Relaxed surfaces of InMo3Te3 (P63/m)

Miller indices refer to the conventional cell with roughly a = 9.6 Å, c = 4.6 Å. A slab's termination, or an adsorbate's site, needn't be the most stable one. Unless it was free, the lattice is the bulk crystal's, which may come from another functional.

A (10-10) slab with F added as an adsorbate (FIn4Mo12Te12), relaxed in RPBE with the first 14 atoms held:
29
Lattice="9.2626 0 0 0 9.896 0 0 0 20.6789" pbc="T T F"
Te 3.473 6.227 6.07
Te 8.105 6.227 6.07
Te 1.158 2.962 6.465
Te 5.789 2.962 6.465
In 3.473 9.827 6.648
In 8.105 9.827 6.648
Mo 1.158 5.547 7.669
Mo 5.789 5.547 7.669
Mo 3.473 4.024 7.864
Mo 8.105 4.024 7.864
Te 1.158 8.241 8.675
Te 5.789 8.241 8.675
Mo 3.473 6.475 8.902
Mo 8.105 6.475 8.902
Mo 1.155 3.426 9.279
Mo 5.791 3.426 9.278
Te 3.473 1.669 9.502
Te 8.104 1.691 9.506
Mo 1.156 5.887 10.306
Mo 5.79 5.887 10.306
Mo 3.473 4.357 10.508
Mo 8.105 4.356 10.511
Te 3.473 6.92 11.699
Te 8.105 6.917 11.692
Te 1.157 3.708 12.117
Te 5.791 3.708 12.117
In 1.429 0.307 12.311
In 5.51 0.318 12.302
F 3.469 0.533 13.234

A (10-10) slab with NH2 added as an adsorbate (H2In4Mo12NTe12), relaxed in RPBE with the first 14 atoms held:
31
Lattice="9.2626 0 0 0 9.896 0 0 0 20.6789" pbc="T T F"
Te 3.473 6.227 6.07
Te 8.105 6.227 6.07
Te 1.158 2.962 6.465
Te 5.789 2.962 6.465
In 3.473 9.827 6.648
In 8.105 9.827 6.648
Mo 1.158 5.547 7.669
Mo 5.789 5.547 7.669
Mo 3.473 4.024 7.864
Mo 8.105 4.024 7.864
Te 1.158 8.241 8.675
Te 5.789 8.241 8.675
Mo 3.473 6.475 8.902
Mo 8.105 6.475 8.902
Mo 1.156 3.426 9.277
Mo 5.791 3.426 9.277
Te 3.474 1.664 9.515
Te 8.105 1.696 9.506
Mo 1.156 5.888 10.305
Mo 5.791 5.888 10.305
Mo 3.473 4.357 10.509
Mo 8.105 4.355 10.508
Te 3.473 6.93 11.697
Te 8.105 6.917 11.689
Te 1.152 3.704 12.117
Te 5.795 3.704 12.117
In 1.463 0.323 12.284
In 5.48 0.323 12.29
N 3.47 0.569 13.532
H 3.468 1.471 14.02
H 3.469 9.756 14.275
